Relaxed structures: P-3m1 TiS2(0001) on Ia-3 Lu2O3(110)

15 cells of TiS2(0001) on 2 of Lu2O3(110), with [4-510] along [1-1-1]; the film is strained by +0.0% and −2.0% in the plane and +1.2% along its normal. The learned potential PET-MAD placed the film on the substrate, for up to three pairs of terminations. DFT then relaxed up to 6 Å on each side of the interface, with the rest of the substrate held and the rest of the film rigid, and the same atoms of each slab alone.

The strained slab of P-3m1 TiS2(0001) alone (120 S and 60 Ti atoms), relaxed in r2SCAN+rVV10:
180
Lattice="8.8676 0 0 2.9559 16.721 0 0 0 33.6" pbc="T T F"
S 6.088 0.097 6.709
S 0.374 1.211 6.709
S 3.527 2.326 6.709
S 6.68 3.441 6.709
S 0.965 4.556 6.709
S 4.118 5.67 6.709
S 7.271 6.785 6.709
S 1.556 7.9 6.709
S 4.709 9.014 6.709
S 7.862 10.129 6.709
S 2.147 11.244 6.709
S 5.3 12.359 6.709
S 8.453 13.473 6.709
S 2.738 14.588 6.709
S 5.891 15.703 6.709
Ti 4.182 0.474 8.134
Ti 7.335 1.588 8.134
Ti 1.62 2.703 8.134
Ti 4.773 3.818 8.134
Ti 7.926 4.933 8.134
Ti 2.211 6.047 8.134
Ti 5.364 7.162 8.134
Ti 8.517 8.277 8.134
Ti 2.803 9.392 8.134
Ti 5.955 10.506 8.134
Ti 9.108 11.621 8.134
Ti 3.394 12.736 8.134
Ti 6.547 13.851 8.134
Ti 9.7 14.965 8.134
Ti 3.985 16.08 8.134
S 2.276 0.852 9.551
S 5.428 1.967 9.551
S 8.582 3.081 9.551
S 2.867 4.196 9.551
S 6.02 5.311 9.551
S 9.173 6.426 9.551
S 3.458 7.54 9.551
S 6.611 8.655 9.551
S 9.764 9.77 9.551
S 4.049 10.884 9.551
S 7.202 11.999 9.551
S 10.355 13.114 9.551
S 4.64 14.229 9.551
S 7.793 15.343 9.551
S 10.946 16.458 9.551
S 6.077 0.127 12.48
S 0.362 1.241 12.48
S 3.515 2.356 12.48
S 6.668 3.471 12.48
S 0.953 4.586 12.48
S 4.106 5.7 12.48
S 7.259 6.815 12.48
S 1.544 7.93 12.48
S 4.697 9.044 12.48
S 7.85 10.159 12.48
S 2.136 11.274 12.48
S 5.289 12.389 12.48
S 8.442 13.504 12.48
S 2.727 14.618 12.48
S 5.88 15.733 12.48
Ti 4.169 0.503 13.903
Ti 7.322 1.618 13.903
Ti 1.608 2.733 13.903
Ti 4.761 3.848 13.903
Ti 7.914 4.962 13.903
Ti 2.199 6.077 13.903
Ti 5.352 7.192 13.903
Ti 8.505 8.307 13.903
Ti 2.79 9.421 13.903
Ti 5.943 10.536 13.903
Ti 9.096 11.651 13.903
Ti 3.381 12.766 13.903
Ti 6.534 13.88 13.903
Ti 9.687 14.995 13.903
Ti 3.972 16.11 13.903
S 2.264 0.882 15.325
S 5.417 1.996 15.325
S 8.57 3.111 15.325
S 2.855 4.226 15.325
S 6.008 5.341 15.325
S 9.161 6.455 15.325
S 3.446 7.57 15.325
S 6.599 8.685 15.325
S 9.752 9.8 15.325
S 4.038 10.914 15.325
S 7.191 12.029 15.325
S 10.344 13.144 15.325
S 4.629 14.258 15.325
S 7.782 15.373 15.325
S 10.935 16.488 15.325
S 6.077 0.127 18.275
S 0.362 1.241 18.275
S 3.515 2.356 18.275
S 6.668 3.471 18.275
S 0.953 4.586 18.275
S 4.106 5.7 18.275
S 7.259 6.815 18.275
S 1.544 7.93 18.275
S 4.697 9.044 18.275
S 7.85 10.159 18.275
S 2.136 11.274 18.275
S 5.289 12.389 18.275
S 8.442 13.504 18.275
S 2.727 14.618 18.275
S 5.88 15.733 18.275
Ti 4.169 0.503 19.699
Ti 7.322 1.618 19.699
Ti 1.608 2.733 19.699
Ti 4.761 3.848 19.699
Ti 7.914 4.962 19.699
Ti 2.199 6.077 19.699
Ti 5.352 7.192 19.699
Ti 8.505 8.307 19.699
Ti 2.79 9.421 19.699
Ti 5.943 10.536 19.699
Ti 9.096 11.651 19.699
Ti 3.381 12.766 19.699
Ti 6.534 13.88 19.699
Ti 9.687 14.995 19.699
Ti 3.972 16.11 19.699
S 2.264 0.882 21.121
S 5.417 1.996 21.121
S 8.57 3.111 21.121
S 2.855 4.226 21.121
S 6.008 5.341 21.121
S 9.161 6.455 21.121
S 3.446 7.57 21.121
S 6.599 8.685 21.121
S 9.752 9.8 21.121
S 4.038 10.914 21.121
S 7.191 12.029 21.121
S 10.344 13.144 21.121
S 4.629 14.258 21.121
S 7.782 15.373 21.121
S 10.935 16.488 21.121
S 6.064 0.157 24.048
S 0.349 1.271 24.048
S 3.502 2.386 24.048
S 6.655 3.501 24.048
S 0.94 4.616 24.048
S 4.093 5.73 24.048
S 7.246 6.845 24.048
S 1.532 7.96 24.048
S 4.684 9.075 24.048
S 7.837 10.189 24.048
S 2.123 11.304 24.048
S 5.276 12.419 24.048
S 8.429 13.533 24.048
S 2.714 14.648 24.048
S 5.867 15.763 24.048
Ti 4.159 0.539 25.466
Ti 7.312 1.654 25.466
Ti 1.597 2.769 25.466
Ti 4.75 3.884 25.466
Ti 7.903 4.998 25.466
Ti 2.188 6.113 25.466
Ti 5.341 7.228 25.466
Ti 8.494 8.343 25.466
Ti 2.779 9.457 25.466
Ti 5.932 10.572 25.466
Ti 9.085 11.687 25.466
Ti 3.371 12.802 25.466
Ti 6.524 13.916 25.466
Ti 9.677 15.031 25.466
Ti 3.962 16.146 25.466
S 2.251 0.912 26.891
S 5.404 2.027 26.891
S 8.557 3.142 26.891
S 2.842 4.256 26.891
S 5.995 5.371 26.891
S 9.148 6.486 26.891
S 3.434 7.601 26.891
S 6.587 8.715 26.891
S 9.739 9.83 26.891
S 4.025 10.945 26.891
S 7.178 12.06 26.891
S 10.331 13.174 26.891
S 4.616 14.289 26.891
S 7.769 15.404 26.891
S 10.922 16.519 26.891

The interface (80 Lu, 120 O, 120 S and 60 Ti atoms), relaxed in r2SCAN+rVV10:
380
Lattice="8.8676 0 0 2.9559 16.721 0 0 0 53.76" pbc="T T F"
O 4.967 0.748 7.156
Lu 1.667 4.94 7.229
O 3.803 4.956 7.234
O 5.231 7.742 7.157
O 2.011 9.109 7.156
Lu 7.579 13.3 7.229
O 9.715 13.316 7.234
O 11.143 16.103 7.157
O 8.43 5.33 7.324
O 5.474 13.69 7.324
Lu 4.214 2.812 7.421
Lu 7.16 7.018 7.442
Lu 10.126 11.172 7.421
Lu 4.204 15.379 7.442
O 1.951 2.932 7.498
O 6.278 3.157 7.549
O 7.863 11.293 7.498
O 3.322 11.518 7.549
Lu 7.052 1.133 7.601
Lu 4.097 9.493 7.601
Lu 4.241 6.384 8.735
Lu 10.153 14.745 8.735
O 8.125 8.266 8.766
O 5.17 16.627 8.766
O 1.949 6.173 8.896
O 7.861 14.533 8.896
Lu 7.43 4.136 8.986
Lu 4.474 12.496 8.986
O 8.403 2.188 9.051
Lu 10.312 8.334 9.069
O 5.447 10.548 9.051
Lu 7.356 16.694 9.069
O 6.373 6.112 9.164
O 3.417 14.472 9.164
O 6.568 0.085 9.427
Lu 1.635 1.945 9.367
O 3.904 2.103 9.411
O 3.612 8.445 9.427
Lu 7.547 10.306 9.367
O 9.816 10.463 9.411
O 3.954 5.439 10.749
Lu 7.58 7.152 10.728
O 9.866 13.799 10.749
Lu 4.625 15.513 10.728
O 6.369 3.146 10.777
O 3.413 11.507 10.777
Lu 7.564 1.327 10.94
O 8.422 5.077 10.87
Lu 4.608 9.688 10.94
O 5.466 13.438 10.87
O 1.973 3.367 11.03
Lu 1.678 5.506 10.961
O 7.885 11.727 11.03
Lu 7.59 13.867 10.961
O 0.82 0.745 11.126
O 9.675 7.6 11.113
O 6.732 9.106 11.126
O 6.719 15.96 11.113
Lu 4.249 3.291 11.177
Lu 10.161 11.652 11.177
Lu 7.194 4.319 12.53
O 6.615 6.504 12.536
O 3.788 8.356 12.451
Lu 4.238 12.679 12.53
O 3.659 14.865 12.536
O 9.7 16.716 12.451
O 3.659 1.77 12.686
O 9.571 10.13 12.686
Lu 1.478 2.09 12.771
Lu 4.434 6.27 12.771
Lu 7.39 10.451 12.771
Lu 10.346 14.631 12.771
O 8.164 2.41 12.855
O 5.208 10.771 12.855
O 2.252 6.037 13.005
Lu 1.674 8.222 13.011
O 8.164 14.397 13.005
Lu 7.586 16.582 13.011
O 5.079 4.185 13.091
O 10.991 12.545 13.091
Lu 7.586 0.906 14.341
Lu 4.63 9.267 14.341
O 2.123 3.41 14.417
O 8.035 4.946 14.425
O 8.035 11.77 14.417
O 5.079 13.306 14.425
O 0.971 0.819 14.502
O 6.883 9.18 14.502
Lu 4.238 2.858 14.581
Lu 7.194 7.038 14.581
Lu 10.15 11.219 14.581
Lu 4.238 15.399 14.581
O 5.463 1.048 14.745
O 4.941 7.134 14.737
O 9.316 7.459 14.66
O 2.507 9.409 14.745
O 10.852 15.495 14.737
O 6.361 15.82 14.66
Lu 1.282 5.364 14.821
Lu 7.194 13.724 14.821
O 5.208 4.094 16.071
O 2.252 12.454 16.071
O 7.896 2.046 16.156
Lu 1.282 2.229 16.151
O 4.941 10.406 16.156
Lu 7.194 10.589 16.151
O 2.507 6.411 16.306
O 8.419 14.771 16.306
Lu 4.434 0 16.391
Lu 7.39 4.18 16.391
Lu 1.478 8.361 16.391
Lu 4.434 12.541 16.391
O 3.405 1.95 16.476
O 9.316 10.31 16.476
Lu 4.63 6.132 16.631
O 6.883 6.315 16.626
Lu 10.542 14.492 16.631
O 3.927 14.675 16.626
O 9.571 4.267 16.711
O 6.615 12.627 16.711
O 0.971 1.226 18.045
Lu 4.63 2.997 17.961
O 9.316 7.312 18.037
O 6.883 9.587 18.045
Lu 10.542 11.357 17.961
O 6.361 15.672 18.037
O 5.463 0.901 18.122
O 2.507 9.262 18.122
Lu 7.586 1.322 18.201
Lu 1.674 5.503 18.201
Lu 4.63 9.683 18.201
Lu 7.586 13.863 18.201
O 4.941 7.541 18.28
O 10.852 15.902 18.28
O 6.744 3.414 18.357
O 3.788 4.951 18.365
Lu 7.194 7.454 18.441
O 3.788 11.775 18.357
O 9.7 13.311 18.365
Lu 4.238 15.814 18.441
O 0.822 4.185 19.683
O 6.735 12.543 19.69
Lu 4.225 0.147 19.768
O 3.656 2.322 19.765
Lu 10.145 8.507 19.767
O 9.572 10.683 19.765
O 6.62 5.955 19.946
O 3.652 14.313 19.947
Lu 1.475 2.086 19.993
Lu 4.443 6.282 20.001
Lu 7.392 10.442 20
Lu 10.343 14.645 20.001
O 2.258 6.605 20.072
O 8.162 14.964 20.073
Lu 7.6 4.04 20.227
Lu 4.643 12.402 20.234
O 8.161 1.857 20.258
O 8.026 8.357 20.331
O 5.212 10.224 20.256
O 5.059 16.715 20.336
O 5.092 0.807 21.649
Lu 1.707 5.129 21.58
O 2.166 9.166 21.64
Lu 7.605 13.48 21.58
O 3.921 5.021 21.7
O 5.072 7.602 21.683
O 9.823 13.378 21.699
O 10.953 15.958 21.695
Lu 4.25 2.894 21.821
Lu 10.182 11.257 21.811
O 2.006 2.974 21.923
O 6.394 3.291 21.932
Lu 7.183 7.042 21.906
O 7.931 11.32 21.945
Lu 4.199 15.39 21.902
O 8.431 5.227 21.994
O 3.458 11.655 21.952
O 5.456 13.586 22.006
Lu 7.233 1.216 22.173
Lu 4.313 9.585 22.176
O 8.172 8.381 23.242
O 5.178 16.703 23.25
O 2.017 6.326 23.3
Lu 4.219 6.493 23.326
O 7.9 14.686 23.279
Lu 10.087 14.843 23.335
Lu 4.426 0.027 23.515
O 8.507 2.344 23.522
Lu 7.435 4.211 23.49
Lu 1.535 8.407 23.513
O 5.597 10.745 23.536
Lu 4.464 12.583 23.526
O 6.229 5.903 23.606
O 3.235 14.264 23.628
Lu 1.73 1.913 23.688
Lu 7.703 10.306 23.737
O 3.856 2.163 23.8
O 9.837 10.522 23.78
O 6.537 0.099 23.92
O 3.645 8.461 23.88
S 3.049 12.223 26.298
S 6.205 13.339 26.29
S 9.371 14.472 26.305
S 3.664 15.615 26.34
S 3.847 -0.001 26.367
S 7.002 1.113 26.364
S 1.297 2.237 26.432
S 4.426 3.341 26.405
S 7.596 4.439 26.396
S 1.868 5.551 26.42
S 5.005 6.662 26.391
S 8.171 7.771 26.39
S 2.45 8.876 26.4
S 5.603 9.987 26.365
S 8.751 11.107 26.373
Ti 4.289 13.759 27.725
Ti 10.633 15.996 27.739
Ti 1.961 0.342 27.832
Ti 5.143 1.492 27.786
Ti 8.222 2.57 27.843
Ti 5.653 4.832 27.821
Ti 8.857 5.94 27.85
Ti 3.099 7.061 27.831
Ti 6.271 8.156 27.804
Ti 9.402 9.274 27.826
Ti 3.712 10.366 27.774
Ti 6.819 11.492 27.786
Ti 10.026 12.615 27.75
Ti 7.49 14.838 27.752
Ti 2.57 3.719 27.873
S 8.91 0.719 29.216
S 3.203 1.833 29.236
S 6.339 2.977 29.24
S 6.914 6.316 29.231
S 4.353 8.558 29.223
S 7.5 9.665 29.229
S 10.665 10.801 29.188
S 4.937 11.906 29.178
S 8.108 13.007 29.16
S 11.267 14.107 29.153
S 5.567 15.196 29.169
S 8.71 16.316 29.174
S 9.476 4.076 29.251
S 3.781 5.213 29.267
S 10.064 7.433 29.257
S 3.833 0.014 32.144
S 6.986 1.129 32.144
S 1.271 2.244 32.144
S 4.424 3.358 32.144
S 7.577 4.473 32.144
S 1.862 5.588 32.144
S 5.015 6.703 32.144
S 8.168 7.817 32.144
S 2.454 8.932 32.144
S 5.606 10.047 32.144
S 8.759 11.162 32.144
S 3.045 12.276 32.144
S 6.198 13.391 32.144
S 9.351 14.506 32.144
S 3.636 15.621 32.144
Ti 1.925 0.391 33.567
Ti 5.078 1.506 33.567
Ti 8.231 2.621 33.567
Ti 2.517 3.735 33.567
Ti 5.67 4.85 33.567
Ti 8.822 5.965 33.567
Ti 3.108 7.08 33.567
Ti 6.261 8.194 33.567
Ti 9.414 9.309 33.567
Ti 3.699 10.424 33.567
Ti 6.852 11.539 33.567
Ti 10.005 12.653 33.567
Ti 4.29 13.768 33.567
Ti 7.443 14.883 33.567
Ti 10.596 15.997 33.567
S 8.888 0.769 34.989
S 3.173 1.884 34.989
S 6.326 2.999 34.989
S 9.479 4.114 34.989
S 3.764 5.228 34.989
S 6.917 6.343 34.989
S 10.07 7.458 34.989
S 4.355 8.572 34.989
S 7.508 9.687 34.989
S 10.661 10.802 34.989
S 4.947 11.917 34.989
S 8.1 13.031 34.989
S 11.252 14.146 34.989
S 5.538 15.261 34.989
S 8.691 16.376 34.989
S 3.833 0.014 37.939
S 6.986 1.129 37.939
S 1.271 2.244 37.939
S 4.424 3.358 37.939
S 7.577 4.473 37.939
S 1.862 5.588 37.939
S 5.015 6.703 37.939
S 8.168 7.817 37.939
S 2.454 8.932 37.939
S 5.606 10.047 37.939
S 8.759 11.162 37.939
S 3.045 12.276 37.939
S 6.198 13.391 37.939
S 9.351 14.506 37.939
S 3.636 15.621 37.939
Ti 1.925 0.391 39.363
Ti 5.078 1.506 39.363
Ti 8.231 2.621 39.363
Ti 2.517 3.735 39.363
Ti 5.67 4.85 39.363
Ti 8.822 5.965 39.363
Ti 3.108 7.08 39.363
Ti 6.261 8.194 39.363
Ti 9.414 9.309 39.363
Ti 3.699 10.424 39.363
Ti 6.852 11.539 39.363
Ti 10.005 12.653 39.363
Ti 4.29 13.768 39.363
Ti 7.443 14.883 39.363
Ti 10.596 15.997 39.363
S 8.888 0.769 40.785
S 3.173 1.884 40.785
S 6.326 2.999 40.785
S 9.479 4.114 40.785
S 3.764 5.228 40.785
S 6.917 6.343 40.785
S 10.07 7.458 40.785
S 4.355 8.572 40.785
S 7.508 9.687 40.785
S 10.661 10.802 40.785
S 4.947 11.917 40.785
S 8.1 13.031 40.785
S 11.252 14.146 40.785
S 5.538 15.261 40.785
S 8.691 16.376 40.785
S 3.82 0.044 43.711
S 6.973 1.159 43.711
S 1.258 2.274 43.711
S 4.411 3.389 43.711
S 7.564 4.503 43.711
S 1.849 5.618 43.711
S 5.002 6.733 43.711
S 8.155 7.848 43.711
S 2.44 8.962 43.711
S 5.593 10.077 43.711
S 8.746 11.192 43.711
S 3.032 12.306 43.711
S 6.185 13.421 43.711
S 9.338 14.536 43.711
S 3.623 15.651 43.711
Ti 1.915 0.427 45.129
Ti 5.068 1.542 45.129
Ti 8.221 2.657 45.129
Ti 2.506 3.771 45.129
Ti 5.659 4.886 45.129
Ti 8.812 6.001 45.129
Ti 3.097 7.116 45.129
Ti 6.25 8.23 45.129
Ti 9.403 9.345 45.129
Ti 3.688 10.46 45.129
Ti 6.841 11.575 45.129
Ti 9.994 12.689 45.129
Ti 4.28 13.804 45.129
Ti 7.433 14.919 45.129
Ti 10.585 16.033 45.129
S 8.875 0.8 46.555
S 3.16 1.915 46.555
S 6.313 3.03 46.555
S 9.466 4.144 46.555
S 3.751 5.259 46.555
S 6.904 6.374 46.555
S 10.057 7.488 46.555
S 4.343 8.603 46.555
S 7.495 9.718 46.555
S 10.648 10.833 46.555
S 4.934 11.947 46.555
S 8.087 13.062 46.555
S 11.239 14.177 46.555
S 5.525 15.291 46.555
S 8.678 16.406 46.555
